Crystal record: Pt2NiTe6 (P-31m)

Pt2NiTe6 was modelled from Pd2NiTe6 (P-31m; itself a constructed crystal) by replacing Pd by Pt.

Structure relaxed by r2SCAN in the program VASP. Also run on that structure: the hybrid HSE06 (VASP). Relaxed separately: PBEsol (Quantum ESPRESSO) and the machine-learned potential SevenNet-0.

Computing times, on virtual CPUs of a shared Intel Xeon server
Method | k-points | One run
r2SCAN (VASP) | 6×6×7 | not given
PBEsol (Quantum ESPRESSO) | 6×6×7 | 2.5 min on 8 CPUs
LAK (VASP) | 6×6×7 | not given
HSE06 (VASP) | 6×6×6 | not given
HSEsol (VASP) | 6×6×6 | not given
SevenNet-0 | n/a | under 1 s on 1 CPU
PBEsol+DMFT (w2dynamics) | 6×6×6 | not given
One run is the wall time to compute the 9-atom cell from scratch, at fixed geometry with those k-points, plus any analysis of its bands, orbitals and charges, which differs between methods. HSE06 (VASP) takes its exact exchange from every second k-point along each axis. HSEsol (VASP) takes its exact exchange from every second k-point along each axis. DMFT's k-points and times are for primitive cells, which can have fewer atoms, and one run covers its bands and all the iterations of its loop.

The properties listed below are for a state with no moment on Ni. HSE06 tends to make a metal's bands too wide and its moments too large, so a GGA is often nearer to measurement. The density of states is a broadened average over interpolated bands, and can be 20% or more from the value at the Fermi level itself.

The crystal is trigonal (P-31m). Its primitive cell in extended XYZ format, in Å:
9
Lattice="6.9105 0 0 -3.4552 5.9846 0 0 0 5.4476" pbc="T T T"
Ni 0 0 0
Pt 0 3.99 0
Pt 3.455 1.995 0
Te 2.242 0 1.345
Te 4.668 0 4.102
Te -1.121 1.942 1.345
Te -2.334 4.043 4.102
Te 2.334 4.043 1.345
Te 1.121 1.942 4.102

Property | Method and value
Formation energy (eV/atom) | r2SCAN gives −0.365, PBEsol gives −0.310, SevenNet-0 gives −0.390
Volume per atom (Å³) | r2SCAN gives 25.03, PBEsol gives 23.57, SevenNet-0 gives 25.88
Density of states within 0.4 eV of E_F (states/eV per atom) | r2SCAN gives 0.42, HSE06 gives 0.30, PBEsol gives 0.44

It has no band gap in r2SCAN, and the states at the Fermi level are mainly Te p and Ni d. It has none in HSE06 or HSEsol either. In VASP, PBEsol gives a formation energy of −0.359 eV/atom (while in Quantum ESPRESSO it gives −0.310 eV/atom). Dynamical mean-field theory (PBEsol+DMFT in w2dynamics; U = 8.5 eV and J = 0.93 eV on Ni d; a static U of 2 eV on Te p) describes the paramagnet at 600 K. Such results depend on U and J, and some true Mott insulators stay metals. The paramagnet is a Fermi liquid. It has a mass enhancement of 1.1 and no large unscreened d moment.

At 0 K, SevenNet-0 finds almost no stiffness against one strain.